Relaxed point defects in Sr2Ga2Ge2O (P63/mmc)

Each is one defect in a periodic cell, named by the atoms that it adds and removes. Nearby atoms may have rearranged, and its site needn't be the most stable one. Unless it was free, the lattice is the bulk crystal's, which may come from another functional.

Ge in place of one Ga atom (Ga27Ge29O14Sr28, charge +1), loosely relaxed in r2SCAN+rVV10:
98
Lattice="-8.4742 7.3389 0 -10.5928 -3.6694 0 -2.1186 3.6694 19.2653" pbc="T T T"
Ge -8.478 -2.437 2.07
Ge -14.832 1.242 2.083
Ge -10.578 1.213 2.072
Ge -6.332 1.22 2.09
Ge -2.106 1.232 2.078
Ge -12.702 4.887 2.083
Ge -8.479 4.88 2.077
Ge -10.56 -1.217 2.754
Ga -6.322 -1.207 2.755
Ga -16.945 2.444 2.757
Ga -12.692 2.442 2.758
Ga -8.427 2.441 2.758
Ga -4.205 2.477 2.754
Ga -10.557 6.118 2.753
O -10.57 -1.205 4.732
Sr -4.218 0.017 4.836
O -16.936 2.463 4.807
O -12.692 2.462 4.81
O -8.454 2.462 4.809
O -4.219 2.47 4.807
Sr -14.814 3.677 4.833
Sr -10.572 3.679 4.834
Sr -6.337 3.682 4.846
O -14.806 6.128 4.808
O -10.578 6.131 4.806
Sr -12.705 0.019 4.856
Sr -8.435 0.019 4.855
Sr -8.46 7.334 4.857
Ga -10.561 -1.215 6.926
Ga -12.684 2.458 6.899
Ga -8.443 2.457 6.9
Ga -4.214 2.452 6.899
Ga -14.793 6.12 6.897
Ga -10.569 6.116 6.895
Ga -6.326 6.116 6.9
Ge -14.82 1.223 7.543
Ge -10.583 1.221 7.53
Ge -6.35 1.22 7.543
Ge -2.107 1.225 7.527
Ge -16.941 4.895 7.526
Ge -12.703 4.891 7.545
Ge -8.469 4.894 7.546
Sr -12.717 0.004 9.661
Sr -8.465 0.004 9.661
Sr -14.828 3.668 9.653
Sr -10.589 3.664 9.653
Sr -6.354 3.668 9.651
Sr -12.715 7.345 9.651
Sr -8.47 7.332 9.658
Ge -12.718 2.447 11.74
Ge -8.482 2.447 11.738
Ge -4.247 2.445 11.736
Ge -19.072 6.114 11.742
Ge -14.836 6.116 11.737
Ge -10.602 6.118 11.74
Ge -6.365 6.114 11.736
Ga -14.86 1.218 12.379
Ga -10.619 1.219 12.381
Ga -6.385 1.217 12.38
Ga -16.971 4.884 12.38
Ga -12.74 4.887 12.381
Ga -8.504 4.886 12.379
Ga -10.623 8.558 12.381
Sr -12.729 -0.011 14.439
Sr -14.844 3.657 14.44
Sr -10.612 3.657 14.44
Sr -6.375 3.659 14.441
Sr -16.967 7.324 14.44
Sr -12.73 7.329 14.44
Sr -8.491 7.328 14.441
O -10.61 1.205 14.454
O -6.376 1.206 14.452
O -16.963 4.872 14.456
O -12.727 4.878 14.455
O -8.495 4.876 14.453
O -4.256 4.874 14.451
O -10.611 8.545 14.457
Ga -10.623 1.214 16.514
Ga -16.979 4.885 16.513
Ga -12.737 4.887 16.515
Ga -8.5 4.89 16.513
Ga -4.268 4.887 16.513
Ga -14.857 8.555 16.51
Ga -10.62 8.554 16.516
Ge -12.721 2.445 17.168
Ge -8.481 2.443 17.155
Ge -19.074 6.113 17.17
Ge -14.836 6.114 17.161
Ge -10.599 6.115 17.164
Ge -6.364 6.113 17.172
Ge -12.721 9.784 17.162
Sr -14.842 3.67 19.214
Sr -10.587 3.674 19.208
Sr -6.349 3.67 19.229
Sr -2.117 3.658 19.211
Sr -16.953 7.332 19.227
Sr -12.71 7.339 19.225
Sr -8.471 7.346 19.248

Sr in place of one O atom (Ga28Ge28O13Sr29, charge +2), relaxed in r2SCAN+rVV10:
98
Lattice="-8.4742 7.3389 0 -10.5928 -3.6694 0 -2.1186 3.6694 19.2653" pbc="T T T"
Ge -10.59 1.206 1.83
Ge -6.412 1.137 2.038
Ge -12.608 4.87 2.037
Ge -14.834 1.209 2.096
Ge -2.134 1.294 2.07
Ge -16.933 4.889 2.113
Ge -8.468 4.9 2.086
Ga -6.234 -1.324 2.638
Ga -12.656 2.43 2.628
Ga -8.482 2.431 2.618
Ga -4.348 2.408 2.631
Ga -10.524 6.228 2.636
Ga -10.561 -1.192 2.692
Ga -16.919 2.449 2.734
Sr -8.008 -0.163 4.805
Sr -13.158 -0.147 4.805
Sr -4.2 0.01 4.807
Sr -10.58 1.168 4.801
O -12.541 2.385 4.798
O -8.612 2.376 4.793
O -4.51 2.37 4.785
O -16.936 2.465 4.813
Sr -14.741 3.55 4.807
Sr -6.509 3.689 4.807
Sr -10.567 4.096 4.804
O -14.589 5.934 4.797
O -10.503 6.376 4.81
Sr -8.382 7.467 4.805
Ga -10.564 -1.189 6.902
Ga -6.327 6.118 6.884
Ga -12.654 2.43 6.991
Ga -8.486 2.43 6.998
Ga -4.34 2.408 6.989
Ga -14.715 6.015 6.984
Ga -10.523 6.227 6.978
Ge -14.832 1.206 7.514
Ge -2.135 1.294 7.544
Ge -16.938 4.89 7.504
Ge -8.468 4.894 7.53
Ge -6.41 1.14 7.565
Ge -12.612 4.87 7.572
Ge -10.59 1.205 7.78
Sr -8.467 7.355 9.646
Sr -12.745 -0.023 9.746
Sr -14.816 3.642 9.674
Sr -6.365 3.657 9.677
Sr -12.721 7.318 9.705
Sr -8.463 -0.059 9.752
Sr -10.567 3.706 9.763
Ge -12.719 2.435 11.744
Ge -8.473 2.425 11.746
Ge -4.261 2.43 11.746
Ge -14.827 6.083 11.749
Ge -10.591 6.122 11.745
Ge -6.372 6.107 11.717
Ge -19.08 6.091 11.75
Ga -10.618 1.197 12.382
Ga -6.381 1.191 12.389
Ga -16.979 4.866 12.385
Ga -12.727 4.874 12.387
Ga -8.496 4.877 12.381
Ga -4.278 4.882 12.38
Ga -10.624 8.55 12.391
Sr -12.737 -0.013 14.441
O -10.607 1.184 14.438
O -6.362 1.181 14.443
Sr -10.604 3.636 14.44
Sr -6.375 3.635 14.437
Sr -14.844 3.653 14.441
O -16.97 4.856 14.444
O -12.717 4.859 14.445
O -8.487 4.86 14.437
O -4.27 4.872 14.43
Sr -16.963 7.308 14.445
Sr -12.718 7.31 14.448
Sr -8.497 7.314 14.442
O -10.612 8.545 14.447
Ga -10.618 1.194 16.497
Ga -16.982 4.874 16.505
Ga -12.732 4.868 16.505
Ga -8.501 4.865 16.493
Ga -4.274 4.879 16.491
Ga -14.849 8.54 16.497
Ga -10.616 8.552 16.504
Ge -12.724 2.418 17.12
Ge -8.471 2.415 17.13
Ge -4.239 2.452 17.133
Ge -14.837 6.1 17.136
Ge -10.588 6.1 17.131
Ge -6.38 6.098 17.135
Ge -19.077 6.103 17.157
Sr -14.866 3.647 19.136
Sr -10.578 3.612 19.125
Sr -12.686 7.375 19.119
Sr -12.704 0.011 19.226
Sr -6.37 3.648 19.181
Sr -16.93 7.312 19.207
Sr -8.484 7.324 19.209

Sr in place of one O atom (Ga28Ge28O13Sr29, charge +4), relaxed in r2SCAN+rVV10:
98
Lattice="-8.4742 7.3389 0 -10.5928 -3.6694 0 -2.1186 3.6694 19.2653" pbc="T T T"
Ge -10.595 1.225 1.788
Ge -6.425 1.126 2.005
Ge -12.578 4.858 2.036
Ge -14.845 1.228 2.086
Ge -8.462 4.879 2.066
Ge -2.126 1.31 2.18
Ge -16.934 4.914 2.224
Ga -10.553 -1.183 2.35
Ga -6.184 -1.314 2.616
Ga -12.646 2.416 2.613
Ga -8.501 2.412 2.588
Ga -4.401 2.43 2.601
Ga -16.938 2.436 2.744
Ga -10.484 6.199 2.666
Sr -13.352 -0.045 4.806
Sr -7.833 -0.046 4.806
Sr -4.124 0.013 4.803
Sr -10.593 0.936 4.802
O -12.487 2.315 4.793
O -8.702 2.311 4.796
O -4.619 2.362 4.8
O -16.951 2.474 4.813
Sr -14.72 3.551 4.807
Sr -6.607 3.695 4.807
Sr -10.585 4.011 4.811
O -14.508 5.937 4.802
O -10.445 6.318 4.819
Sr -8.379 7.508 4.81
Ga -6.344 6.104 6.876
Ga -12.651 2.414 7.007
Ga -8.503 2.414 7.041
Ga -4.4 2.425 7.008
Ga -14.659 6.024 6.99
Ga -10.487 6.199 6.955
Ga -10.554 -1.184 7.269
Ge -2.129 1.308 7.443
Ge -16.935 4.913 7.393
Ge -14.843 1.221 7.527
Ge -6.425 1.124 7.605
Ge -12.583 4.855 7.577
Ge -8.464 4.876 7.553
Ge -10.599 1.225 7.825
Sr -14.802 3.646 9.693
Sr -6.364 3.663 9.728
Sr -12.715 7.314 9.721
Sr -8.466 7.321 9.708
Sr -12.764 -0.01 9.795
Sr -8.451 -0.034 9.828
Sr -10.571 3.71 9.81
Ge -4.261 2.422 11.748
Ge -6.36 6.12 11.724
Ge -12.721 2.442 11.756
Ge -8.471 2.438 11.767
Ge -19.083 6.092 11.756
Ge -14.829 6.08 11.758
Ge -10.598 6.134 11.757
Ga -14.869 1.215 12.382
Ga -10.617 1.203 12.386
Ga -6.38 1.191 12.395
Ga -16.982 4.872 12.395
Ga -12.731 4.877 12.397
Ga -8.493 4.89 12.388
Ga -10.624 8.558 12.403
Sr -12.737 -0.002 14.439
O -10.609 1.19 14.431
O -6.361 1.18 14.44
Sr -10.603 3.642 14.439
Sr -6.377 3.635 14.436
Sr -14.846 3.656 14.439
O -12.719 4.861 14.444
O -8.486 4.869 14.428
O -4.277 4.872 14.416
Sr -16.965 7.312 14.448
Sr -8.5 7.323 14.444
O -16.973 4.859 14.454
Sr -12.715 7.311 14.45
O -10.614 8.558 14.458
Ga -10.618 1.201 16.482
Ga -16.978 4.879 16.496
Ga -12.733 4.872 16.496
Ga -8.502 4.871 16.479
Ga -4.274 4.882 16.473
Ga -14.851 8.542 16.485
Ga -10.613 8.567 16.496
Ge -12.728 2.418 17.107
Ge -8.469 2.417 17.117
Ge -4.245 2.464 17.121
Ge -19.066 6.116 17.145
Ge -14.836 6.107 17.124
Ge -10.588 6.111 17.109
Ge -6.379 6.09 17.123
Sr -10.566 3.638 19.049
Sr -14.879 3.664 19.086
Sr -12.686 7.375 19.072
Sr -6.365 3.646 19.159
Sr -21.17 7.317 19.168
Sr -16.914 7.32 19.183
Sr -8.486 7.333 19.151

Sr in place of one O atom (Ga28Ge28O13Sr29, charge +3, atomic moments summing to 0.4 μB), relaxed in r2SCAN+rVV10:
98
Lattice="-8.4742 7.3389 0 -10.5928 -3.6694 0 -2.1186 3.6694 19.2653" pbc="T T T"
Ge -10.591 1.215 1.809
Ge -6.416 1.132 2.027
Ge -12.596 4.867 2.042
Ge -14.839 1.215 2.096
Ge -2.132 1.295 2.11
Ge -8.465 4.89 2.077
Ge -16.933 4.897 2.151
Ga -10.559 -1.187 2.517
Ga -6.214 -1.319 2.63
Ga -12.653 2.425 2.618
Ga -8.487 2.423 2.603
Ga -4.367 2.416 2.616
Ga -16.93 2.443 2.74
Ga -10.503 6.214 2.652
Sr -13.229 -0.113 4.805
Sr -7.94 -0.123 4.807
Sr -4.17 0.007 4.807
Sr -10.585 1.084 4.803
O -12.521 2.357 4.796
O -8.645 2.35 4.795
O -4.549 2.368 4.798
O -16.952 2.475 4.813
Sr -14.734 3.546 4.807
Sr -6.547 3.692 4.806
Sr -10.572 4.065 4.809
O -14.559 5.933 4.809
O -10.474 6.356 4.817
Sr -8.383 7.504 4.81
Ga -6.339 6.112 6.882
Ga -12.656 2.425 6.995
Ga -8.488 2.422 7.012
Ga -4.369 2.417 6.988
Ga -14.691 6.019 6.986
Ga -10.505 6.213 6.97
Ga -10.565 -1.187 7.099
Ge -14.838 1.213 7.516
Ge -2.138 1.297 7.508
Ge -16.937 4.898 7.464
Ge -8.467 4.884 7.543
Ge -6.415 1.133 7.58
Ge -12.599 4.864 7.575
Ge -10.594 1.216 7.797
Sr -14.809 3.643 9.683
Sr -6.365 3.654 9.698
Sr -12.724 7.318 9.711
Sr -8.467 7.338 9.68
Sr -12.753 -0.018 9.771
Sr -8.453 -0.044 9.788
Sr -10.567 3.706 9.784
Ge -12.719 2.437 11.747
Ge -4.261 2.424 11.745
Ge -6.366 6.113 11.72
Ge -8.472 2.429 11.751
Ge -19.08 6.091 11.751
Ge -14.828 6.082 11.752
Ge -10.594 6.128 11.752
Ga -10.616 1.199 12.384
Ga -6.381 1.19 12.393
Ga -16.98 4.87 12.391
Ga -12.729 4.875 12.393
Ga -8.494 4.881 12.386
Ga -4.277 4.882 12.382
Ga -10.623 8.555 12.397
Sr -12.737 -0.008 14.441
O -10.608 1.188 14.435
O -6.362 1.18 14.444
Sr -10.603 3.639 14.442
Sr -6.377 3.634 14.438
Sr -14.845 3.654 14.443
O -12.718 4.86 14.446
O -8.486 4.864 14.434
O -4.273 4.872 14.424
Sr -16.964 7.31 14.449
Sr -8.499 7.318 14.446
O -16.971 4.858 14.451
Sr -12.717 7.31 14.452
O -10.613 8.55 14.454
Ga -10.618 1.198 16.49
Ga -16.98 4.875 16.501
Ga -12.731 4.869 16.502
Ga -8.502 4.868 16.487
Ga -4.274 4.881 16.482
Ga -14.85 8.54 16.492
Ga -10.615 8.558 16.5
Ge -12.725 2.418 17.112
Ge -8.469 2.416 17.122
Ge -4.242 2.458 17.124
Ge -19.071 6.109 17.149
Ge -14.836 6.103 17.13
Ge -10.588 6.105 17.122
Ge -6.38 6.093 17.129
Sr -10.567 3.626 19.083
Sr -14.874 3.652 19.106
Sr -12.686 7.377 19.094
Sr -12.7 -0.005 19.189
Sr -6.369 3.648 19.163
Sr -16.924 7.315 19.191
Sr -8.485 7.327 19.179

Sr in place of one Ge atom (Ga28Ge27O14Sr29, charge +2), loosely relaxed in r2SCAN+rVV10:
98
Lattice="-8.4742 7.3389 0 -10.5928 -3.6694 0 -2.1186 3.6694 19.2653" pbc="T T T"
Sr -12.714 0.009 0.026
Sr -10.578 3.675 0.025
Sr -8.497 0.012 0.095
Sr -4.213 -0.015 0.074
Sr -14.766 3.66 0.132
Sr -6.374 3.655 0.083
Sr -8.516 7.351 0.135
Ge -8.464 -2.437 2.134
Ge -14.818 1.211 2.131
Ge -10.594 1.226 2.121
Ge -6.352 1.216 2.122
Ge -2.113 1.248 2.129
Ge -12.688 4.904 2.132
Ge -8.471 4.889 2.131
Ga -16.919 2.454 2.747
Ga -10.558 -1.21 2.753
Ga -6.332 -1.219 2.751
Ga -8.453 2.449 2.755
Ga -4.215 2.45 2.753
Ga -12.678 2.452 2.753
Ga -10.558 6.134 2.758
O -10.575 -1.202 4.839
Sr -12.694 0.006 4.796
Sr -8.46 0.014 4.806
Sr -4.227 0.006 4.795
O -16.928 2.469 4.821
O -12.686 2.46 4.812
O -8.47 2.468 4.819
O -4.221 2.455 4.805
Sr -14.812 3.678 4.796
Sr -10.578 3.701 4.798
Sr -6.342 3.682 4.798
O -14.823 6.127 4.836
O -10.567 6.16 4.814
Sr -8.445 7.362 4.804
Ga -4.209 2.45 6.844
Ga -12.681 2.453 6.844
Ga -10.569 -1.21 6.881
Ga -8.456 2.467 6.857
Ga -14.801 6.126 6.864
Ga -10.554 6.139 6.859
Ga -6.336 6.118 6.869
Ge -14.832 1.203 7.48
Ge -10.597 1.229 7.523
Ge -2.121 1.236 7.525
Ge -6.345 1.256 7.481
Ge -16.944 4.895 7.536
Ge -12.678 4.897 7.474
Ge -8.474 4.899 7.513
Sr -14.734 3.611 9.417
Sr -12.752 0.041 9.541
Sr -8.431 0.086 9.468
Sr -12.795 7.3 9.478
Sr -10.587 3.686 9.571
Sr -6.361 3.712 9.579
Sr -8.52 7.327 9.558
Ga -16.849 4.928 11.364
Ge -12.82 2.445 11.635
Ga -10.743 8.597 11.566
Ge -8.45 2.459 11.654
Ge -14.757 6.067 11.729
Ge -10.645 6.116 11.725
Ge -4.359 2.44 11.783
Ge -6.365 6.171 11.768
Ga -10.634 1.508 12.102
Ga -8.536 4.937 12.323
Ga -14.896 1.242 12.364
Ga -6.405 1.175 12.371
Ga -12.678 4.849 12.396
Sr -19.01 5.791 13.139
O -10.586 0.732 13.832
Sr -15.096 3.878 14.322
O -8.549 4.653 14.342
Sr -12.429 7.441 14.35
O -12.719 4.877 14.416
O -6.204 1.168 14.479
Sr -10.634 3.464 14.529
Sr -6.369 3.622 14.473
O -4.363 5.039 14.455
Sr -12.872 0.147 14.581
O -17.289 5.034 14.723
Sr -16.819 7.469 14.692
O -10.243 8.709 14.664
Sr -8.484 6.966 14.783
Ga -12.748 4.909 16.445
Ga -4.329 4.984 16.533
Ga -14.682 8.516 16.569
Ga -10.524 8.635 16.62
Ga -8.536 4.744 16.743
Ga -17.043 4.941 16.666
Ga -10.639 1.192 16.982
Ge -12.716 2.471 17.122
Ge -8.441 2.353 17.196
Ge -4.192 2.515 17.189
Ge -14.81 6.089 17.203
Ge -10.605 6.093 17.184
Ge -6.42 6.103 17.242
Ge -19.065 6.172 17.446

Sr in place of one Ge atom (Ga28Ge27O14Sr29, charge +4), relaxed in r2SCAN+rVV10:
98
Lattice="-8.4742 7.3389 0 -10.5928 -3.6694 0 -2.1186 3.6694 19.2653" pbc="T T T"
Sr -8.473 0.028 0.14
Sr -4.236 -0.004 0.106
Sr -10.611 3.665 0.143
Sr -12.69 -0.018 0.165
Sr -6.37 3.639 0.201
Sr -14.802 3.689 0.198
Sr -8.512 7.354 0.19
Ge -8.476 -2.447 2.117
Ge -14.823 1.225 2.13
Ge -10.585 1.222 2.122
Ge -6.35 1.202 2.134
Ge -2.13 1.223 2.133
Ge -12.697 4.9 2.125
Ge -8.475 4.886 2.137
Ga -10.57 -1.221 2.759
Ga -6.338 -1.237 2.759
Ga -12.678 2.448 2.76
Ga -8.455 2.438 2.764
Ga -16.932 2.452 2.758
Ga -4.22 2.45 2.76
Ga -10.572 6.119 2.761
O -10.585 -1.208 4.784
Sr -12.7 0 4.799
Sr -8.467 -0.013 4.809
Sr -4.243 0.003 4.791
O -12.678 2.445 4.796
O -8.481 2.438 4.802
O -16.953 2.469 4.794
O -4.235 2.463 4.778
Sr -14.813 3.644 4.803
Sr -10.582 3.682 4.803
Sr -6.36 3.677 4.799
O -14.831 6.09 4.79
O -10.598 6.131 4.781
Sr -8.48 7.351 4.8
Ga -8.467 2.431 6.838
Ga -4.208 2.449 6.814
Ga -14.81 6.091 6.827
Ga -10.594 6.113 6.824
Ga -6.369 6.112 6.838
Ga -10.596 -1.234 6.858
Ga -12.696 2.44 6.853
Ge -14.853 1.224 7.447
Ge -6.319 1.211 7.414
Ge -10.615 1.179 7.541
Ge -2.129 1.209 7.462
Ge -16.995 4.884 7.509
Ge -12.718 4.883 7.476
Ge -8.505 4.868 7.458
Sr -8.301 0.076 9.356
Sr -6.379 3.646 9.446
Sr -12.891 -0.027 9.495
Sr -14.871 3.668 9.454
Sr -10.632 3.654 9.501
Sr -8.569 7.204 9.506
Sr -12.682 7.327 9.526
Ge -12.935 2.435 11.621
Ge -6.423 5.915 11.621
Ge -14.741 6.094 11.627
Ge -4.454 2.427 11.718
Ge -8.432 2.469 11.66
Ge -10.66 6.013 11.709
Ga -10.677 8.569 11.856
Ga -10.706 1.926 12.249
Ga -16.462 4.488 12.196
Ga -12.68 4.801 12.432
Ga -4.314 4.83 12.441
Sr -18.789 6.352 12.408
Ga -6.466 1.114 12.491
Ga -8.604 4.911 12.46
O -9.984 8.941 13.639
O -17.256 5.112 13.802
O -10.583 0.938 13.875
Sr -12.467 7.445 14.372
Sr -6.389 3.608 14.474
O -8.524 4.828 14.531
O -12.734 4.926 14.509
O -4.323 4.961 14.518
Sr -12.756 0.058 14.59
Sr -14.905 3.757 14.633
Sr -8.466 7.323 14.589
O -14.749 8.462 14.576
Sr -10.626 3.594 14.707
Sr -16.906 7.365 14.798
Ga -12.746 4.946 16.585
Ga -8.492 4.875 16.599
Ga -4.279 4.92 16.585
Ga -14.76 8.526 16.618
Ga -10.616 1.232 17.037
Ga -10.606 8.57 16.963
Ga -16.976 4.878 17.051
Ge -8.441 2.435 17.227
Ge -12.714 2.47 17.193
Ge -4.202 2.474 17.17
Ge -19.068 6.125 17.215
Ge -10.589 6.144 17.185
Ge -6.375 6.12 17.212
Ge -14.84 6.1 17.262

Sr in place of one Ge atom (Ga28Ge27O14Sr29, charge +6), relaxed in r2SCAN+rVV10:
98
Lattice="-8.4742 7.3389 0 -10.5928 -3.6694 0 -2.1186 3.6694 19.2653" pbc="T T T"
Sr -4.238 -0.003 0.125
Sr -12.693 -0.012 0.185
Sr -8.462 0.021 0.183
Sr -6.361 3.641 0.225
Sr -14.798 3.688 0.21
Sr -10.616 3.667 0.178
Sr -8.509 7.351 0.208
Ge -8.472 -2.448 2.131
Ge -10.582 1.221 2.135
Ge -2.124 1.228 2.143
Ge -12.692 4.908 2.139
Ge -14.815 1.23 2.153
Ge -6.336 1.206 2.153
Ge -8.476 4.893 2.156
Ga -10.567 -1.221 2.763
Ga -6.334 -1.236 2.764
Ga -8.448 2.44 2.764
Ga -16.929 2.457 2.762
Ga -12.665 2.457 2.763
Ga -4.205 2.453 2.773
Ga -10.571 6.135 2.774
O -10.579 -1.205 4.8
Sr -12.679 0.017 4.795
Sr -8.46 -0.014 4.792
Sr -4.251 0.009 4.789
O -8.473 2.436 4.797
O -16.944 2.483 4.802
O -12.652 2.462 4.803
O -4.199 2.463 4.809
Sr -14.799 3.651 4.785
Sr -10.562 3.709 4.791
Sr -6.343 3.679 4.788
O -14.831 6.091 4.802
O -10.596 6.173 4.821
Sr -8.469 7.363 4.796
Ga -8.448 2.418 6.809
Ga -12.678 2.463 6.83
Ga -4.189 2.465 6.819
Ga -14.798 6.101 6.822
Ga -10.582 6.127 6.837
Ga -6.361 6.135 6.814
Ga -10.565 -1.216 6.856
Ge -6.3 1.226 7.408
Ge -14.862 1.263 7.41
Ge -8.488 4.842 7.411
Ge -10.592 1.184 7.54
Ge -2.073 1.249 7.548
Ge -16.974 4.916 7.529
Ge -12.704 4.893 7.472
Sr -12.94 0.112 9.39
Sr -8.264 0.128 9.377
Sr -6.365 3.664 9.41
Sr -8.463 7.101 9.387
Sr -10.618 3.642 9.459
Sr -14.852 3.71 9.457
Sr -12.682 7.336 9.458
Ge -12.85 2.475 11.609
Ge -6.307 5.956 11.646
Ge -4.446 2.489 11.683
Ge -8.386 2.564 11.667
Ge -10.578 5.998 11.657
Ge -14.712 6.164 11.67
Sr -19.089 6.138 12.111
Ga -10.62 1.852 12.2
Ga -16.427 4.565 12.211
Ga -11.183 8.263 12.233
Ga -12.69 4.856 12.396
Ga -14.802 1.188 12.486
Ga -6.461 1.167 12.508
Ga -8.483 4.985 12.508
O -10.596 0.631 13.609
O -17.511 5.21 13.573
O -10.068 8.893 13.581
Sr -6.361 3.656 14.518
O -12.698 4.862 14.454
O -8.501 4.886 14.542
O -4.246 4.919 14.527
O -6.365 1.189 14.557
Sr -14.823 3.687 14.646
Sr -12.707 0.005 14.652
Sr -10.593 3.637 14.657
Sr -16.988 7.316 14.674
Sr -12.735 7.299 14.664
Sr -8.494 7.369 14.657
Ga -8.489 4.89 16.645
Ga -4.259 4.893 16.634
Ga -14.859 8.555 16.643
Ga -12.718 4.88 16.681
Ga -10.604 1.224 17.048
Ga -16.963 4.876 17.038
Ga -10.628 8.561 17.023
Ge -12.696 2.44 17.195
Ge -8.478 2.448 17.222
Ge -19.069 6.113 17.209
Ge -14.836 6.102 17.206
Ge -10.588 6.134 17.218
Ge -6.355 6.123 17.194
Ge -12.709 9.791 17.189

Sr in place of one Ge atom (Ga28Ge27O14Sr29, charge -2), loosely relaxed in r2SCAN+rVV10:
98
Lattice="-8.4742 7.3389 0 -10.5928 -3.6694 0 -2.1186 3.6694 19.2653" pbc="T T T"
Sr -6.377 3.627 0.036
Sr -10.595 -3.619 0.077
Sr -14.772 3.638 0.08
Ge -8.462 -2.427 2.14
Ge -14.814 1.21 2.128
Ge -10.59 1.22 2.102
Ge -6.353 1.218 2.117
Ge -2.125 1.239 2.131
Ge -12.689 4.898 2.132
Ge -8.476 4.887 2.134
Ga -10.573 -1.212 2.748
Ga -6.322 -1.212 2.746
Ga -12.677 2.445 2.746
Ga -8.455 2.438 2.746
Ga -16.917 2.451 2.737
Ga -10.566 6.127 2.748
Ga -4.218 2.454 2.754
O -10.596 -1.21 4.838
Sr -12.705 0.011 4.823
Sr -8.474 -0.006 4.812
Sr -4.22 0.018 4.82
O -8.47 2.44 4.822
O -16.916 2.464 4.818
O -12.695 2.464 4.827
O -4.239 2.467 4.835
Sr -14.81 3.688 4.81
Sr -10.576 3.689 4.812
Sr -6.36 3.682 4.813
O -14.81 6.141 4.828
O -10.581 6.148 4.831
Sr -8.451 7.348 4.821
Ga -10.577 -1.219 6.918
Ga -8.457 2.443 6.887
Ga -12.685 2.458 6.898
Ga -4.228 2.454 6.899
Ga -14.811 6.124 6.887
Ga -10.569 6.127 6.899
Ga -6.32 6.117 6.892
Ge -14.82 1.226 7.526
Ge -10.602 1.236 7.503
Ge -6.364 1.24 7.52
Ge -2.135 1.248 7.529
Ge -16.937 4.907 7.5
Ge -12.708 4.915 7.491
Ge -8.464 4.901 7.46
Sr -10.606 3.718 9.534
Sr -8.492 7.321 9.525
Sr -12.713 0.008 9.636
Sr -8.511 0.016 9.582
Sr -14.749 3.618 9.575
Sr -6.348 3.677 9.605
Sr -12.78 7.279 9.57
Ga -17.017 4.887 11.412
Ga -10.611 1.243 11.607
Ga -10.569 8.518 11.629
Ge -12.711 2.493 11.745
Ga -8.46 4.919 11.742
Ge -4.224 2.391 11.767
Ge -8.501 2.491 11.799
Ge -14.872 6.104 11.792
Ge -10.625 6.068 11.777
Ge -6.343 6.15 11.797
Ga -6.383 1.23 12.082
Ga -14.855 1.229 12.281
Ga -12.768 4.901 12.361
Sr -19.008 6.084 13.312
Sr -10.619 3.397 14.328
Sr -15.091 3.861 14.349
Sr -6.439 3.677 14.381
O -12.72 4.903 14.398
O -4.398 5.045 14.365
Sr -12.469 7.467 14.368
Sr -8.519 6.889 14.513
Sr -12.956 0.169 14.577
O -6.123 1.291 14.615
Sr -16.63 7.489 14.623
O -10.248 8.728 14.639
O -10.556 0.842 14.665
O -17.295 5.041 14.682
O -8.602 4.586 14.802
Ga -12.729 4.894 16.418
Ga -10.598 1.101 16.621
Ga -17.094 4.951 16.624
Ga -4.353 4.998 16.56
Ga -14.69 8.603 16.628
Ga -10.472 8.619 16.605
Ga -8.567 4.738 16.717
Ge -12.714 2.454 17.118
Ge -4.144 2.54 17.216
Ge -14.816 6.1 17.167
Ge -10.634 6.128 17.216
Ge -6.433 6.135 17.216
Ge -8.445 2.328 17.335
Ge -19.067 6.132 17.538
Sr -14.83 3.685 19.227
Sr -10.599 3.657 19.23
Sr -12.709 7.365 19.245
Sr -6.351 3.669 19.263
